Relaxed crystal structures

Ta5ReB4 (P4/m), relaxed in PBE:
{"group": "P4/m", "cell": {"a": 6.127, "c": 3.295}, "sites": [["Re", "1a", 0, 0, 0], ["Ta", "1c", 0.5, 0.5, 0], ["Ta", "4k", 0.1746, 0.6779, 0.5], ["B", "4j", 0.3889, 0.8896, 0]]}

Ta5OsB4 (P4/m), relaxed in PBE:
{"group": "P4/m", "cell": {"a": 6.088, "c": 3.328}, "sites": [["Os", "1a", 0, 0, 0], ["Ta", "1c", 0.5, 0.5, 0], ["Ta", "4k", 0.1744, 0.6763, 0.5], ["B", "4j", 0.3876, 0.8891, 0]]}

Ta4WReB4 (P4/m), relaxed in PBE:
{"group": "P4/m", "cell": {"a": 6.078, "c": 3.296}, "sites": [["Re", "1a", 0, 0, 0], ["W", "1c", 0.5, 0.5, 0], ["Ta", "4k", 0.176, 0.6759, 0.5], ["B", "4j", 0.3879, 0.8882, 0]]}
